Relaxed surfaces of Bi12Y2Te6SO26 (Fmm2)

Miller indices refer to the conventional cell with roughly a = 35.2 Å, b = 16.5 Å, c = 5.5 Å. A slab's termination, or an adsorbate's site, needn't be the most stable one. Unless it was free, the lattice is the bulk crystal's, which may come from another functional.

A (100) slab (12 Bi, 26 O, 1 S, 6 Te and 2 Y atoms), relaxed in r2SCAN+rVV10:
47
Lattice="5.5317 0 0 -2.7659 8.2757 0 0 0 31.2564" pbc="T T F"
O 4.177 1.619 7.724
O 1.411 6.657 7.724
Bi 5.487 0 8.353
Te 2.787 2.705 8.408
Te 0.021 5.571 8.408
O 1.984 1.504 9.605
O 3.808 3.71 9.579
O 1.042 4.566 9.579
O -0.782 6.772 9.605
O 4.828 0 10.236
Y 2.79 0 11.25
Bi -0.012 2.726 11.309
Bi 2.754 5.55 11.309
O 1.365 1.35 12.515
O 4.093 1.429 12.495
O 1.425 4.104 12.459
O -1.341 4.171 12.459
O 1.327 6.846 12.495
O -1.401 6.926 12.515
Bi 0.05 0 13.752
Bi 2.754 2.697 13.752
Bi -0.012 5.579 13.752
S 2.553 0 15.628
Te -0.036 2.744 15.628
Te 2.73 5.532 15.628
Bi 0.05 0 17.505
Bi 2.754 2.697 17.505
Bi -0.012 5.579 17.505
O 1.365 1.35 18.741
O -1.401 6.926 18.741
O 4.093 1.429 18.762
O 1.425 4.104 18.798
O -1.341 4.171 18.798
O 1.327 6.846 18.762
Bi -0.012 2.726 19.948
Bi 2.754 5.55 19.948
Y 2.79 0 20.006
O 4.828 0 21.02
O 1.984 1.504 21.651
O 3.808 3.71 21.677
O 1.042 4.566 21.677
O -0.782 6.772 21.651
Te 2.787 2.705 22.848
Te 0.021 5.571 22.848
Bi 5.487 0 22.904
O 4.177 1.619 23.532
O 1.411 6.657 23.532
